Relaxed structures from a DFT study of these cases:
- solid Ce(C5HMe4)3 (C5HMe4 has SMILES Cc1c(C)c(C)[cH-]c1C); molecular crystal, 2 formula units per primitive cell
- gaseous Ce(C5HMe4)3 (C5HMe4 has SMILES Cc1c(C)c(C)[cH-]c1C); 2 formula units per primitive cell

They can include metastable forms, forms that only their symmetry keeps from distorting, and reference structures, such as a clean host or a free molecule. Many lattices were held, and may come from another functional.

The crystal (CeC27H39), relaxed in rev-vdW-DF2 with the lattice free:
{"group": "R-3", "cell": {"a": 15.635, "c": 16.405}, "sites": [["C", "18f", 0.0007, 0.8229, 0.2485], ["C", "18f", 0.0097, 0.2365, 0.3457], ["C", "18f", 0.0097, 0.2358, 0.1513], ["C", "18f", 0.0275, 0.1878, 0.5934], ["C", "18f", 0.029, 0.186, 0.9093], ["C", "18f", 0.0502, 0.851, 0.7943], ["C", "18f", 0.0508, 0.8512, 0.7076], ["C", "18f", 0.0552, 0.1846, 0.6807], ["C", "18f", 0.0558, 0.1843, 0.8216], ["Ce", "6c", 0, 0, 0.2476], ["H", "18f", 0.0092, 0.2154, 0.4099], ["H", "18f", 0.0186, 0.7114, 0.6552], ["H", "18f", 0.023, 0.1232, 0.9453], ["H", "18f", 0.0278, 0.6342, 0.531], ["H", "18f", 0.0288, 0.214, 0.0932], ["H", "18f", 0.0418, 0.4543, 0.8467], ["H", "18f", 0.0419, 0.8157, 0.0851], ["H", "18f", 0.0456, 0.1426, 0.5527], ["H", "18f", 0.0519, 0.8387, 0.4129], ["H", "18f", 0.0542, 0.4748, 0.9925], ["H", "18f", 0.0674, 0.2638, 0.5687], ["H", "18f", 0.0746, 0.8324, 0.2478], ["H", "18f", 0.0796, 0.4991, 0.6064]]}

A free molecule (27 C, 1 Ce and 39 H atoms), relaxed in rev-vdW-DF2:
67
pbc="F F F"
H 0.624 -2.542 3.203
H -1.039 -3.148 3.351
H -0.212 -3.232 1.793
H -0.034 2.739 3.099
H -1.007 3.148 1.667
H -1.795 2.924 3.232
H 2.891 -2.358 -1.788
H 3.913 -2.604 -0.357
H 2.188 -2.974 -0.274
H 2.232 2.924 -1.891
H 1.393 3.406 -0.399
H 3.157 3.468 -0.476
H -2.527 -3.022 -1.26
H -1.74 -3.356 -2.816
H -0.784 -3.364 -1.331
H -3.185 2.259 -1.363
H -1.579 3.016 -1.456
H -2.496 2.716 -2.935
H -2.694 -2.934 1.085
H -3.791 -2.198 2.265
H -3.821 -1.655 0.581
H -4.225 1.287 2.197
H -4.113 0.688 0.535
H -3.337 2.223 0.984
H 2.711 -2.239 2.162
H 4.13 -1.208 2.411
H 2.6 -0.803 3.204
H 3.696 2.277 2.343
H 2.308 1.539 3.158
H 2.069 2.917 2.061
H 0.946 -2.562 -3.095
H 0.312 -1.821 -4.574
H 1.658 -1.056 -3.716
H -0.122 1.664 -4.642
H 1.367 1.286 -3.762
H 0.304 2.594 -3.196
H 0.635 0.144 3.297
H 2.518 0.27 -2.21
H -3.153 -0.414 -1.087
C -0.346 -2.598 2.69
C -0.986 2.536 2.589
C 2.92 -2.258 -0.694
C 2.28 2.876 -0.795
C -1.615 -2.845 -1.845
C -2.254 2.289 -1.945
C -3.15 -1.979 1.39
C -3.546 1.198 1.328
C 3.033 -1.191 2.27
C 2.637 1.986 2.208
C 0.711 -1.595 -3.567
C 0.315 1.582 -3.629
C -0.302 0.016 2.759
C 2.522 0.292 -1.122
C -2.22 -0.309 -1.637
C -0.871 -1.226 2.372
C -1.156 1.066 2.328
C 2.667 -0.837 -0.273
C 2.382 1.455 -0.318
C -1.368 -1.374 -2.032
C -1.654 0.917 -2.077
C -2.119 -0.947 1.734
C -2.295 0.464 1.706
C 2.665 -0.364 1.076
C 2.489 1.048 1.048
C -0.283 -0.806 -2.768
C -0.459 0.605 -2.796
Ce 0 0 0

A free molecule (27 C, 1 Ce and 39 H atoms), relaxed in rev-vdW-DF2:
67
pbc="F F F"
H 2.358 -3.156 -1.292
H 2.863 -2.436 -2.835
H 3.084 -1.533 -1.333
H -2.932 -2.596 -1.361
H -3.301 -0.858 -1.415
H -3.235 -1.791 -2.914
H 2.636 0.019 3.2
H 2.857 -1.739 3.313
H 3.109 -0.922 1.768
H -2.655 0.579 3.132
H -3.277 -0.247 1.685
H -3.242 -1.094 3.234
H 2.942 2.297 -1.805
H 3.428 3.207 -0.36
H 3.386 1.442 -0.311
H -2.349 2.857 -1.874
H -3 2.117 -0.394
H -2.671 3.852 -0.439
H 1.379 1.378 -3.725
H 2.689 0.349 -3.105
H 1.821 -0.107 -4.581
H -2.476 0.895 -3.172
H -1.685 0.264 -4.626
H -0.964 1.626 -3.755
H 2.25 -3.288 1.058
H 1.301 -4.19 2.251
H 0.744 -4.098 0.573
H -2.206 -3.819 2.205
H -1.599 -3.85 0.542
H -2.914 -2.742 0.991
H 2.808 2.12 2.148
H 2.138 3.74 2.398
H 1.392 2.348 3.198
H -0.952 2.596 3.168
H -2.357 2.666 2.081
H -1.369 4.111 2.353
H -0.321 -3.165 -1.09
H 0.026 0.647 3.3
H 0.295 2.518 -2.21
C 2.392 -2.216 -1.86
C -2.754 -1.672 -1.927
C 2.469 -0.929 2.671
C -2.677 -0.385 2.604
C 2.858 2.329 -0.711
C -2.288 2.873 -0.777
C 1.693 0.334 -3.575
C -1.493 0.671 -3.616
C 1.221 -3.517 1.376
C -1.965 -3.18 1.335
C 1.865 2.677 2.26
C -1.321 3.014 2.219
C -0.215 -2.231 -1.639
C -0.067 -0.293 2.76
C 0.281 2.524 -1.122
C 1.014 -1.643 -2.04
C -1.283 -1.4 -2.07
C 1.011 -1.129 2.365
C -1.285 -0.886 2.335
C 1.42 2.407 -0.28
C -0.877 2.65 -0.31
C 0.703 -0.456 -2.772
C -0.711 -0.306 -2.791
C 0.452 -2.28 1.728
C -0.963 -2.13 1.71
C 0.967 2.511 1.072
C -0.448 2.66 1.053
Ce 0 0 0
